Relaxed structures from a DFT study of one added water molecule (whole or as two hydroxyls) in amorphous In-Ga-Zn oxide (In:Ga:Zn = 2:1:2)

They can include metastable forms and reference structures, such as a clean host or a free molecule. Learned potentials proposed many of the starting structures, and made any amorphous part.

A periodic cell (Ga14H2In28O92Zn28), relaxed in r2SCAN:
164
Lattice="12.817 0 0 0 12.817 0 0 0 12.817" pbc="T T T"
Zn 6.206 0.662 0.055
Ga 3.262 7.519 0.139
Zn 8.39 7.846 0.099
In 3.499 1.753 0.24
O 2.188 5.989 0.153
O 2.386 9.091 0.221
Ga 0.672 12.778 0.188
O 5.815 8.968 0.421
O 7.045 11.763 0.639
Zn 10.661 10.937 0.667
O 8.868 9.593 0.773
O 7.597 6.242 0.862
O 11.92 9.425 0.928
O 2.32 3.362 0.961
O 11.901 12.463 0.963
O 2.137 0.466 1.201
Zn 10.936 7.743 1.212
O 12.219 2.802 1.255
O 4.163 11.19 1.324
O 9.168 1.391 1.42
O 5.241 1.776 1.418
Zn 11.014 4.418 1.427
Zn 5.899 7.259 1.431
Ga 5.856 10.501 1.426
O 12.056 6.096 1.498
Zn 11.149 1.197 1.723
Zn 2.983 5.13 1.79
O 3.963 7.095 1.841
Zn 8.284 12.418 1.984
Ga 1.018 3.017 2.151
Ga 2.859 11.963 2.308
Zn 0.035 9.63 2.611
O 9.779 11.223 2.582
O 9.736 7.858 2.718
Ga 8.865 9.553 2.743
O 1.266 11.14 2.702
Ga 5.541 2.965 2.755
O 4.438 4.448 2.828
In 8.157 5.678 2.837
O 7.029 10.108 2.799
O 7.225 3.69 3.01
O 9.872 4.223 2.98
O 1.171 8.156 3.033
O 1.307 4.7 3.121
In 0.224 6.432 3.338
O 6.457 7.054 3.346
Zn 3.073 8.3 3.293
In 8.786 2.263 3.375
O 7.675 0.408 3.619
O 10.708 1.185 3.639
O 1.287 2.049 3.697
O 4.255 9.674 3.936
O 3.066 12.525 4.034
In 4.886 5.877 4.244
In 10.733 11.969 4.294
In 6.256 9.065 4.38
O 12.118 10.302 4.38
O 5.268 2.245 4.459
Ga 0.911 11.544 4.457
Zn 12.318 1.733 4.598
Zn 10.148 7.669 4.663
O 8.757 9.282 4.723
In 3.303 1.655 4.782
O 8.906 6.091 4.803
O 3.296 6.998 4.806
Zn 1.115 3.867 4.897
O 11.69 6.156 4.86
In 10.264 4.471 5.104
Ga 7.398 12.305 5.173
O 12.593 12.776 5.239
O 8.757 2.897 5.438
Zn 6.718 3.202 5.46
O 12.12 3.409 5.486
In 3.847 11.072 5.477
O 6.207 5.126 5.632
O 6.143 10.983 5.556
O 2.628 3.298 5.834
O 1.731 10.684 5.835
O 9.217 12.028 5.782
Zn 7.544 6.675 5.952
O 6.191 8.03 6.151
O 3.822 0.276 6.439
O 10.941 8.277 6.44
O 7.171 0.794 6.468
In 0.033 9.525 6.452
In 9.614 9.998 6.543
O 0.934 7.655 6.603
In 3.03 7.606 6.789
In 12.077 6.431 6.986
In 9.076 1.362 7.08
O 3.872 9.625 7.148
O 11.082 1.596 7.221
O 11.433 10.94 7.222
O 10.594 4.771 7.269
Zn 12.152 12.773 7.27
O 3.794 5.769 7.438
O 6.134 3.149 7.466
Ga 11.848 3.267 7.541
In 5.997 9.656 7.506
In 5.446 0.97 7.558
O 0.527 4.522 7.596
In 5.805 5.358 7.726
Zn 2.548 0.689 7.841
In 2.612 4.068 7.758
H 7.044 3.023 7.892
O 7.752 6.177 7.867
O 8.122 9.866 7.974
O 0.737 0.811 8.246
O 5.785 11.678 8.329
O 3.578 2.314 8.4
O 8.452 2.794 8.508
In 9.039 4.751 8.796
O 0.693 9.737 8.788
O 2.791 7.865 9.017
In 2.821 10.03 8.985
O 12.364 6.543 9.142
O 6.116 8.271 9.104
Zn 11.6 10.299 9.143
Zn 7.672 11.477 9.092
O 8.91 0.126 9.212
In 8.266 8.063 9.265
O 2.862 12.141 9.309
O 11.856 3.456 9.474
Zn 0.944 7.885 9.543
O 5.89 1.263 9.608
Ga 0.295 4.863 9.601
O 10.287 9.014 9.554
O 5.271 4.99 9.696
O 2.189 4.913 9.762
Zn 3.742 6.312 9.904
O 11.748 12.037 9.939
Zn 7.808 1.716 9.996
In 4.806 3.003 9.964
O 9.421 6.382 9.968
In 0.915 12.663 10.108
In 4.96 12.13 10.251
H 6.937 4.771 10.552
Ga 10.175 12.677 10.59
O 7.823 4.383 10.708
In 11.039 7.466 10.655
O 4.07 10.203 10.73
O 6.802 11.082 10.808
In 5.655 8.814 11.076
O 7.823 8.715 11.28
O 10.35 1.488 11.447
O 0.155 7.859 11.428
O 4.377 7.195 11.537
In 11.954 2.812 11.568
O 3.698 3.164 11.598
O 0.18 4.639 11.555
O 0.644 1.283 11.651
Zn 2.23 4.353 11.807
O 7.492 1.714 11.882
O 1.272 11.358 11.915
O 9.618 11.494 11.877
O 4.47 0.19 12.025
Zn 8.886 5.396 11.988
Ga 8.035 10.566 12.118
Zn 3.215 10.758 12.427
O 10.127 6.915 12.47
Zn 0.602 9.484 12.47
Ga 9.057 2.234 12.597
O 9.99 3.854 12.635
Zn 0.297 6.289 12.68

A periodic cell (Ga14H2In28O92Zn28), relaxed in HSE06:
164
Lattice="12.817 0 0 0 12.817 0 0 0 12.817" pbc="T T T"
Zn 6.233 0.682 0.033
O 2.179 5.961 0.143
Ga 3.256 7.481 0.131
Zn 8.368 7.879 0.1
O 2.372 9.042 0.193
Ga 0.694 12.756 0.19
In 3.511 1.735 0.263
O 5.804 8.953 0.422
Zn 10.671 10.932 0.679
O 7.037 11.77 0.654
O 8.867 9.61 0.777
O 7.603 6.244 0.893
O 11.914 9.4 0.935
O 2.316 3.328 0.981
O 11.937 12.446 0.984
O 2.161 0.431 1.197
Zn 10.891 7.722 1.158
O 12.221 2.786 1.264
O 4.162 11.168 1.31
O 9.16 1.379 1.43
O 5.263 1.795 1.398
Zn 11.015 4.384 1.449
Zn 5.877 7.262 1.447
Ga 5.861 10.494 1.415
O 12.025 6.09 1.472
Zn 11.147 1.178 1.708
Zn 2.962 5.1 1.779
O 3.94 7.083 1.843
Zn 8.278 12.411 2.01
Ga 1.011 3.003 2.163
Ga 2.882 11.947 2.325
Zn 0.047 9.619 2.609
O 9.778 11.215 2.58
Ga 5.545 2.97 2.74
O 9.708 7.824 2.688
Ga 8.872 9.539 2.745
O 1.3 11.118 2.735
O 4.452 4.455 2.791
O 7.024 10.076 2.793
In 8.151 5.683 2.871
O 7.231 3.684 3.028
O 9.864 4.228 3.006
O 1.276 4.699 3.119
O 1.142 8.12 3.051
In 0.172 6.412 3.312
O 6.441 7.052 3.345
Zn 3.043 8.289 3.31
In 8.801 2.259 3.38
O 7.69 0.415 3.646
O 10.709 1.177 3.626
O 1.287 2.045 3.704
O 4.228 9.68 3.938
O 3.136 12.535 4.028
In 4.855 5.885 4.198
In 10.739 11.966 4.269
O 5.255 2.243 4.429
In 6.213 9.076 4.365
O 12.118 10.3 4.381
Ga 0.881 11.514 4.47
Zn 12.31 1.73 4.593
Zn 10.13 7.662 4.665
O 8.825 9.278 4.705
In 3.315 1.646 4.795
O 8.884 6.088 4.82
O 3.319 7.016 4.835
Zn 1.111 3.852 4.896
O 11.677 6.171 4.864
In 10.258 4.484 5.115
Ga 7.444 12.285 5.187
O 12.583 12.769 5.227
O 8.754 2.903 5.434
Zn 6.714 3.227 5.39
O 12.106 3.411 5.476
O 6.148 10.991 5.543
In 3.843 11.074 5.478
O 6.129 5.112 5.586
O 9.257 11.984 5.744
O 2.618 3.274 5.84
O 1.731 10.688 5.84
Zn 7.483 6.64 5.961
O 6.221 8.083 6.13
O 3.842 0.274 6.448
O 7.245 0.713 6.537
O 10.963 8.283 6.466
In 0.05 9.521 6.477
In 9.655 10.004 6.518
O 0.937 7.659 6.639
In 3.029 7.601 6.809
In 12.063 6.442 6.998
In 9.078 1.449 7.106
O 3.883 9.623 7.149
O 11.079 1.611 7.226
O 11.464 10.929 7.236
O 10.589 4.771 7.267
Zn 12.153 12.783 7.259
O 6.129 3.073 7.382
In 5.481 0.927 7.542
Ga 11.839 3.287 7.532
O 3.754 5.753 7.464
In 6.021 9.679 7.486
O 0.518 4.531 7.578
In 5.734 5.224 7.686
H 7.018 2.995 7.846
In 2.578 4.053 7.757
O 7.606 6.056 7.811
Zn 2.578 0.676 7.871
O 8.164 9.925 7.945
O 0.76 0.751 8.25
O 5.787 11.671 8.333
O 3.546 2.328 8.411
O 8.417 2.85 8.527
In 8.975 4.827 8.767
O 0.732 9.746 8.813
O 2.815 7.869 9.027
In 2.856 10.024 8.989
O 12.389 6.543 9.14
O 6.183 8.363 9.114
Zn 7.693 11.529 9.067
O 8.938 0.172 9.241
Zn 11.646 10.337 9.162
In 8.309 8.238 9.306
O 2.888 12.121 9.335
O 11.908 3.425 9.463
Zn 0.959 7.886 9.544
O 5.882 1.264 9.584
Ga 0.293 4.862 9.595
O 9.507 6.584 9.611
O 5.25 4.908 9.677
O 10.295 9.174 9.74
O 2.174 4.895 9.765
Zn 3.745 6.268 9.887
Zn 7.801 1.712 9.989
In 4.754 2.948 9.987
O 11.765 12.073 9.972
In 0.936 12.644 10.112
In 4.986 12.118 10.263
H 6.952 4.872 10.531
In 11.026 7.485 10.623
Ga 10.191 12.694 10.616
O 7.874 4.598 10.694
O 4.103 10.196 10.74
O 6.857 11.181 10.804
In 5.64 8.781 11.081
O 7.785 8.776 11.309
O 0.129 7.833 11.425
O 10.376 1.505 11.484
In 11.997 2.774 11.532
O 4.38 7.164 11.53
O 3.67 3.134 11.618
O 0.167 4.607 11.553
O 0.666 1.256 11.652
Zn 2.21 4.323 11.805
O 7.495 1.792 11.874
O 1.275 11.336 11.916
O 9.617 11.555 11.928
O 4.506 0.232 12.001
Ga 8.044 10.611 12.123
Zn 8.769 5.357 12.209
O 10.06 6.906 12.391
Zn 3.203 10.707 12.43
Zn 0.585 9.457 12.461
Ga 9.066 2.229 12.617
O 9.933 3.857 12.705
Zn 0.287 6.264 12.663

A periodic cell (Ga14H2In28O92Zn28), relaxed in r2SCAN:
164
Lattice="12.817 0 0 0 12.817 0 0 0 12.817" pbc="T T T"
Zn 6.228 0.729 0.061
O 2.199 5.962 0.143
Ga 3.26 7.492 0.134
Zn 8.368 7.897 0.136
In 3.53 1.788 0.168
O 2.331 9.027 0.24
Ga 0.685 12.771 0.17
O 5.822 8.987 0.442
O 7.03 11.815 0.635
Zn 10.663 10.968 0.664
O 8.847 9.641 0.77
O 2.327 3.362 0.898
O 7.578 6.309 0.918
O 11.922 9.45 0.883
O 11.91 12.485 0.957
O 2.142 0.532 1.166
O 12.221 2.8 1.186
Zn 10.961 7.774 1.189
O 4.144 11.182 1.337
O 9.161 1.39 1.413
O 5.23 1.792 1.421
Zn 11.001 4.41 1.381
Ga 5.854 10.539 1.422
O 12.046 6.096 1.461
Zn 5.876 7.29 1.485
Zn 11.144 1.215 1.707
Zn 3.002 5.103 1.778
O 3.94 7.101 1.854
Zn 8.273 12.436 1.991
Ga 1.027 2.994 2.085
Ga 2.865 12.042 2.274
Zn 0.089 9.669 2.521
O 1.273 11.197 2.632
O 9.768 11.247 2.566
O 9.769 7.915 2.694
Ga 8.859 9.582 2.74
Ga 5.553 2.972 2.759
O 7.02 10.147 2.794
O 7.247 3.68 2.893
O 4.436 4.446 2.86
In 8.12 5.651 2.851
O 9.889 4.219 2.971
O 1.308 4.696 3.047
O 1.143 8.213 3.18
In 0.241 6.434 3.268
Zn 3.075 8.298 3.319
In 8.77 2.282 3.398
O 6.428 7.048 3.394
O 7.7 0.422 3.64
O 10.701 1.221 3.625
O 1.283 2.061 3.659
O 4.261 9.669 3.967
O 2.99 12.549 4.044
In 4.867 5.858 4.303
O 12.098 10.339 4.254
In 10.729 12 4.261
O 5.302 2.203 4.439
In 6.279 9.09 4.389
Ga 0.987 11.647 4.391
Zn 12.329 1.734 4.566
Zn 10.14 7.651 4.597
O 8.682 9.25 4.705
In 3.333 1.677 4.808
Zn 1.129 3.88 4.825
O 8.913 6.092 4.788
O 11.756 6.133 4.832
O 3.258 6.976 4.833
In 10.299 4.482 5.061
Ga 7.448 12.309 5.194
O 12.588 12.774 5.207
O 8.741 2.957 5.473
O 12.154 3.397 5.477
In 3.842 11.08 5.487
Zn 6.634 3.1 5.643
O 6.26 5.093 5.624
O 6.149 11.02 5.565
O 2.681 3.387 5.745
O 1.717 10.663 5.743
O 9.242 11.95 5.755
Zn 7.525 6.688 5.924
In 12.78 9.496 6.112
O 6.174 8.04 6.154
O 10.93 8.244 6.323
O 3.816 0.291 6.456
O 7.24 0.822 6.482
In 9.589 9.954 6.514
O 0.928 7.78 6.739
In 3.045 7.637 6.806
In 12.131 6.448 6.951
In 9.054 1.537 7.177
O 11.081 1.593 7.203
O 10.655 4.785 7.213
O 3.865 9.644 7.161
O 11.473 10.817 7.186
Zn 12.078 12.699 7.237
In 5.488 0.936 7.546
O 5.738 3.078 7.458
Ga 11.913 3.259 7.48
O 0.56 4.591 7.532
O 3.851 5.816 7.47
In 5.997 9.661 7.507
In 2.632 4.126 7.681
In 5.847 5.208 7.709
Zn 2.522 0.646 7.893
O 7.772 6.214 7.853
O 8.127 9.855 7.98
O 0.7 0.551 8.241
O 5.801 11.67 8.333
O 3.212 2.344 8.541
In 9.123 4.802 8.644
O 8.522 2.89 8.702
O 2.751 7.879 9.018
In 2.866 10.01 9.041
O 12.335 6.526 9.13
O 6.09 8.287 9.119
Zn 11.569 10.181 9.102
Zn 7.675 11.468 9.08
O 8.853 0.172 9.23
In 8.22 8.023 9.269
O 0.747 9.92 9.296
O 2.928 12.112 9.332
O 11.97 3.415 9.392
O 10.279 8.808 9.431
O 5.825 1.242 9.62
Ga 0.345 4.871 9.566
Zn 0.902 7.929 9.582
O 2.219 4.977 9.746
O 5.307 5.016 9.709
In 4.712 3.003 9.788
Zn 3.772 6.354 9.854
O 11.624 11.942 9.896
Zn 7.721 1.687 9.98
O 9.257 6.182 10.133
In 0.862 12.349 10.063
In 4.951 12.123 10.274
Ga 10.145 12.699 10.583
H 6.415 4.877 10.713
In 10.98 7.326 10.653
O 4.093 10.189 10.797
O 6.814 11.1 10.807
In 5.669 8.809 11.106
O 7.227 4.534 11.254
O 7.833 8.718 11.275
O 10.366 1.516 11.439
O 0.088 7.777 11.441
O 0.652 1.147 11.539
In 12.073 2.713 11.454
O 0.203 4.584 11.512
O 4.386 7.189 11.535
O 3.855 3.253 11.589
H 7.013 3.667 11.662
Zn 2.316 4.376 11.744
O 7.455 1.923 11.889
O 9.585 11.558 11.905
O 4.517 0.208 12.047
O 1.278 11.306 11.974
Zn 8.793 5.452 12.083
Ga 8.024 10.603 12.128
Zn 0.575 9.444 12.378
O 10.089 6.957 12.494
Zn 3.19 10.678 12.473
Ga 9.096 2.248 12.608
O 9.877 3.918 12.651
Zn 0.307 6.217 12.654

A periodic cell (Ga14H2In28O92Zn28), relaxed in HSE06:
164
Lattice="12.817 0 0 0 12.817 0 0 0 12.817" pbc="T T T"
Zn 6.244 0.748 0.047
O 2.193 5.944 0.133
Ga 3.262 7.465 0.122
Zn 8.362 7.915 0.142
In 3.534 1.777 0.192
O 2.333 8.996 0.21
Ga 0.698 12.757 0.166
O 5.818 8.992 0.441
O 7.029 11.829 0.649
Zn 10.673 10.968 0.674
O 8.834 9.656 0.776
O 2.332 3.344 0.929
O 7.585 6.325 0.948
O 11.933 9.449 0.887
O 11.929 12.486 0.961
O 2.158 0.506 1.159
O 12.22 2.806 1.216
Zn 10.954 7.776 1.168
O 4.147 11.185 1.335
O 9.159 1.404 1.411
O 5.245 1.822 1.402
Zn 10.991 4.397 1.381
O 12.036 6.093 1.448
Ga 5.86 10.545 1.417
Zn 5.873 7.299 1.495
Zn 11.146 1.215 1.696
Zn 2.997 5.091 1.778
O 3.933 7.097 1.845
Zn 8.276 12.444 2.006
Ga 1.019 3.004 2.102
Ga 2.874 12.035 2.289
Zn 0.102 9.664 2.53
O 9.77 11.247 2.567
O 9.798 7.948 2.691
Ga 8.86 9.586 2.745
O 1.292 11.188 2.652
Ga 5.544 2.981 2.754
O 7.014 10.139 2.794
O 7.24 3.673 2.946
O 4.453 4.468 2.854
In 8.095 5.635 2.864
O 9.873 4.221 2.979
O 1.297 4.707 3.058
O 1.135 8.183 3.166
In 0.212 6.427 3.251
Zn 3.067 8.293 3.332
In 8.783 2.278 3.399
O 6.42 7.057 3.403
O 10.699 1.206 3.617
O 7.712 0.433 3.659
O 1.276 2.068 3.668
O 4.251 9.677 3.982
O 2.995 12.555 4.056
In 10.745 11.991 4.246
In 4.862 5.882 4.285
O 12.115 10.343 4.263
O 5.278 2.198 4.417
In 6.267 9.111 4.392
Ga 0.989 11.643 4.402
Zn 12.32 1.732 4.555
Zn 10.121 7.654 4.593
O 8.682 9.237 4.704
In 3.337 1.666 4.839
Zn 1.124 3.87 4.827
O 8.896 6.092 4.782
O 11.755 6.13 4.829
O 3.279 6.992 4.86
In 10.292 4.499 5.052
Ga 7.482 12.292 5.199
O 12.586 12.771 5.199
O 8.742 2.969 5.465
O 12.133 3.399 5.468
In 3.84 11.079 5.5
Zn 6.629 3.135 5.574
O 6.224 5.115 5.617
O 6.15 11.032 5.561
O 1.719 10.664 5.75
O 9.268 11.891 5.708
O 2.66 3.361 5.764
Zn 7.497 6.69 5.926
In 12.782 9.504 6.118
O 6.189 8.082 6.151
O 10.94 8.245 6.316
O 3.834 0.288 6.472
O 7.309 0.753 6.533
In 9.595 9.939 6.506
O 0.928 7.793 6.739
In 3.046 7.641 6.822
In 12.137 6.46 6.937
In 9.052 1.609 7.182
O 11.071 1.607 7.205
O 10.646 4.801 7.206
O 3.87 9.645 7.174
O 11.476 10.806 7.19
Zn 12.079 12.707 7.225
O 5.784 3.04 7.381
In 5.528 0.926 7.523
Ga 11.903 3.279 7.453
O 0.554 4.613 7.506
O 3.848 5.815 7.491
In 6.007 9.675 7.509
In 2.616 4.141 7.677
In 5.83 5.142 7.699
Zn 2.543 0.646 7.933
O 7.721 6.196 7.85
O 8.142 9.861 7.975
O 0.716 0.487 8.249
O 5.809 11.669 8.34
O 3.212 2.372 8.523
In 9.104 4.84 8.614
O 8.54 2.927 8.72
O 2.75 7.884 9.016
O 12.326 6.526 9.117
O 6.108 8.323 9.129
In 2.882 10.005 9.052
Zn 11.566 10.19 9.103
Zn 7.689 11.482 9.076
O 8.866 0.187 9.263
In 8.216 8.051 9.285
O 0.764 9.926 9.314
O 12.01 3.399 9.358
O 10.274 8.81 9.438
O 2.943 12.096 9.354
Ga 0.339 4.878 9.547
O 5.821 1.253 9.592
Zn 0.899 7.932 9.581
O 5.292 4.944 9.691
O 2.201 4.979 9.736
In 4.67 2.961 9.822
Zn 3.776 6.334 9.837
O 11.623 11.93 9.935
Zn 7.72 1.69 9.971
O 9.243 6.201 10.108
In 0.864 12.302 10.063
In 4.967 12.119 10.275
In 10.969 7.325 10.637
Ga 10.149 12.705 10.607
H 6.391 4.853 10.727
O 4.113 10.189 10.799
O 6.835 11.136 10.813
In 5.666 8.8 11.112
O 7.178 4.563 11.311
O 7.817 8.735 11.281
In 12.109 2.673 11.383
O 0.067 7.758 11.431
O 0.66 1.117 11.525
O 10.387 1.531 11.454
O 0.188 4.554 11.494
O 4.387 7.18 11.52
O 3.793 3.216 11.591
H 7.03 3.659 11.655
Zn 2.285 4.361 11.742
O 7.47 1.954 11.878
O 9.586 11.574 11.929
O 4.544 0.25 12.019
O 1.283 11.292 11.977
Zn 8.777 5.466 12.085
Ga 8.024 10.623 12.137
Zn 0.572 9.424 12.376
O 10.073 6.978 12.468
Zn 3.189 10.65 12.477
Ga 9.105 2.267 12.61
Zn 0.301 6.196 12.64
O 9.836 3.942 12.675
